Relaxed crystal structures

Ca2FeNi16 (R3m), relaxed in r2SCAN:
{"group": "R3m", "cell": {"a": 8.257, "c": 11.998}, "sites": [["Ca", "3a", 0, 0, 0.3456], ["Ca", "3a", 0, 0, 0.6563], ["Fe", "3a", 0, 0, 0.093], ["Ni", "3a", 0, 0, 0.9038], ["Ni", "9b", 0.5016, 0.4984, 0.4996], ["Ni", "18c", 0.2927, 0.0002, -0.0014], ["Ni", "9b", 0.1647, 0.8353, 0.1759], ["Ni", "9b", 0.8363, 0.1637, 0.82]]}

Fe3Ni4Ga (I4/mmm), relaxed in r2SCAN:
{"group": "I4/mmm", "cell": {"a": 3.628, "c": 13.883}, "sites": [["Fe", "2a", 0, 0, 0], ["Fe", "4e", 0, 0, 0.2517], ["Ni", "8g", 0, 0.5, 0.1238], ["Ga", "2b", 0, 0, 0.5]]}
